Relaxed structures: FePd2Cu

Films of FePd2Cu with (110) faces were cut to different thicknesses. Each has the bulk's composition, and bare surfaces. The in-plane lattice was held at the bulk's, and all atoms relaxed.

The (110) surface of FePd2Cu (P4/mmm), 3.8 Å film, spin-polarized, relaxed in r2SCAN:
8
Lattice="7.0177 0 0 0 3.9254 0 0 0 14.9237" pbc="T T F"
Pd 1.712 0 6.465
Pd 5.306 0 6.465
Fe 0 1.963 6.598
Cu 3.509 1.963 6.628
Fe 0 0 8.326
Cu 3.509 0 8.296
Pd 1.712 1.963 8.459
Pd 5.306 1.963 8.459

The (110) surface of FePd2Cu (P4/mmm), 3.8 Å film, spin-polarized, relaxed in PBEsol:
8
Lattice="7.0911 0 0 0 3.8474 0 0 0 14.9237" pbc="T T F"
Pd 1.735 0 6.477
Pd 5.356 0 6.477
Fe 0 1.924 6.633
Cu 3.546 1.924 6.63
Fe 0 0 8.29
Cu 3.546 0 8.294
Pd 1.735 1.924 8.447
Pd 5.356 1.924 8.447

The (110) surface of FePd2Cu (P4/mmm), 5.8 Å film, spin-polarized, relaxed in r2SCAN:
12
Lattice="7.0177 0 0 0 3.9254 0 0 0 16.8473" pbc="T T F"
Pd 1.72 0 6.46
Pd 5.298 0 6.46
Cu 3.509 1.963 6.485
Fe 0 1.963 6.646
Fe 0 0 8.424
Cu 3.509 0 8.424
Pd 1.807 1.963 8.424
Pd 5.211 1.963 8.424
Fe 0 1.963 10.201
Pd 1.72 0 10.387
Pd 5.298 0 10.387
Cu 3.509 1.963 10.363

The (110) surface of FePd2Cu (P4/mmm), 5.8 Å film, spin-polarized, relaxed in PBEsol:
12
Lattice="7.0911 0 0 0 3.8474 0 0 0 16.8473" pbc="T T F"
Pd 1.729 0 6.485
Pd 5.362 0 6.485
Cu 3.546 1.924 6.544
Fe 0 1.924 6.656
Fe 0 0 8.424
Cu 3.546 0 8.424
Pd 1.797 1.924 8.424
Pd 5.294 1.924 8.424
Fe 0 1.924 10.192
Cu 3.546 1.924 10.303
Pd 1.729 0 10.362
Pd 5.362 0 10.362

The (110) surface of FePd2Cu (P4/mmm), 7.7 Å film, spin-polarized, relaxed in r2SCAN:
16
Lattice="7.0177 0 0 0 3.9254 0 0 0 18.771" pbc="T T F"
Pd 1.676 0 6.437
Pd 5.342 0 6.437
Cu 3.509 1.963 6.458
Fe 0 1.963 6.68
Cu 3.509 0 8.271
Pd 1.831 1.963 8.417
Pd 5.187 1.963 8.417
Fe 0 0 8.451
Fe 0 1.963 10.32
Pd 1.831 0 10.354
Pd 5.187 0 10.354
Cu 3.509 1.963 10.5
Fe 0 0 12.091
Cu 3.509 0 12.312
Pd 1.676 1.963 12.334
Pd 5.342 1.963 12.334

The (110) surface of FePd2Cu (P4/mmm), 7.7 Å film, spin-polarized, relaxed in PBEsol:
16
Lattice="7.0911 0 0 0 3.8474 0 0 0 18.771" pbc="T T F"
Pd 1.694 0 6.479
Pd 5.397 0 6.479
Cu 3.546 1.924 6.526
Fe 0 1.924 6.707
Cu 3.546 0 8.319
Pd 1.814 1.924 8.428
Pd 5.277 1.924 8.428
Fe 0 0 8.458
Pd 1.814 0 10.343
Pd 5.277 0 10.343
Fe 0 1.924 10.313
Cu 3.546 1.924 10.452
Fe 0 0 12.064
Cu 3.546 0 12.245
Pd 1.694 1.924 12.292
Pd 5.397 1.924 12.292
